Relaxed surfaces of KBiSe2 (Fd-3m)

Miller indices refer to the conventional cell with roughly a = 12.4 Å. A slab's termination, or an adsorbate's site, needn't be the most stable one. Unless it was free, the lattice is the bulk crystal's, which may come from another functional.

A (100) slab (8 Bi, 8 K and 16 Se atoms), relaxed in r2SCAN+rVV10:
32
Lattice="8.7566 0 0 0 8.7566 0 0 0 25.0971" pbc="T T F"
K 6.567 2.129 7.682
K 6.567 6.627 7.682
Se 0.259 0 7.857
Se 4.119 0 7.857
Bi 2.189 2.074 8.12
Se 0.088 4.378 8.072
Se 4.29 4.378 8.072
Bi 2.189 6.682 8.12
Se 2.189 2.289 10.816
Bi 4.514 4.378 10.822
Bi 8.621 4.378 10.822
Se 2.189 6.468 10.816
K 4.445 0 11.032
K 8.69 0 11.032
Se 6.567 2.403 10.98
Se 6.567 6.353 10.98
K 2.189 2.255 14.065
Se 4.593 4.378 14.117
Se 8.542 4.378 14.117
K 2.189 6.501 14.065
Se 4.478 0 14.281
Se 8.657 0 14.281
Bi 6.567 2.325 14.275
Bi 6.567 6.431 14.275
Bi 0.115 0 16.977
Bi 4.264 0 16.977
Se 6.567 2.101 17.025
Se 6.567 6.655 17.025
Se 2.189 1.93 17.24
Se 2.189 6.827 17.24
K 0.06 4.378 17.415
K 4.318 4.378 17.415

A (210) slab (16 Bi, 16 K and 32 Se atoms), relaxed in r2SCAN+rVV10:
64
Lattice="12.3837 0 0 -6.1918 13.8454 0 0 0 25.5862" pbc="T T F"
K 0.139 4.263 7.764
Se 5.77 10.976 7.77
K -3.42 11.017 7.893
Se 9.303 4.331 8.006
Se 3.364 4.006 8.06
Bi 6.238 4.176 8.223
Se -0.248 10.954 8.204
Bi 3.214 11.213 8.253
K 0.009 0 9.135
K 3.18 7.017 9.13
Se 6.397 6.674 9.161
Se 3.243 0.107 9.303
Se 2.982 13.669 9.328
Bi 9.328 6.596 9.437
Bi -0.212 13.452 9.416
Se -0.051 6.95 9.54
Se 6.211 2.705 10.477
Bi 3.148 2.754 10.516
K 9.431 2.689 10.694
Se 0.265 2.85 10.744
Bi -0.177 9.609 10.675
K 6.174 9.638 10.66
Se 2.971 9.912 10.664
Se -2.998 9.569 10.881
Se 0.052 12.432 11.921
Se 2.98 5.423 12.022
Bi 0.24 5.497 12.049
Se 9.367 5.65 11.996
K 6.151 5.479 12.141
K -3.167 12.499 12.143
Bi 3.198 12.51 12.149
Se 6.017 12.591 12.16
K 6.151 1.444 13.445
Se -0.175 8.177 13.426
Bi -2.994 8.258 13.438
K 3.025 8.269 13.443
Bi 0.24 1.425 13.537
Se 9.367 1.272 13.59
Se 2.98 1.5 13.564
Se 6.244 8.336 13.665
Se 3.194 11.199 14.705
Se 0.265 4.073 14.843
K 9.431 4.234 14.893
Se -3.221 10.856 14.922
K -0.018 11.13 14.926
Bi 6.015 11.159 14.911
Bi 3.148 4.168 15.07
Se 6.211 4.217 15.109
Se 6.14 13.818 16.046
Bi 9.328 0.327 16.149
Bi 5.98 7.316 16.17
Se 3.243 6.815 16.284
Se 9.174 7.099 16.258
Se 6.397 0.249 16.426
K 0.009 6.922 16.451
K -3.011 13.751 16.456
Bi -2.978 9.555 17.333
Bi 6.238 2.747 17.363
Se 5.944 9.814 17.382
Se 3.364 2.917 17.526
Se 9.303 2.592 17.58
K 2.772 9.751 17.693
K 0.139 2.659 17.822
Se -0.421 9.792 17.816
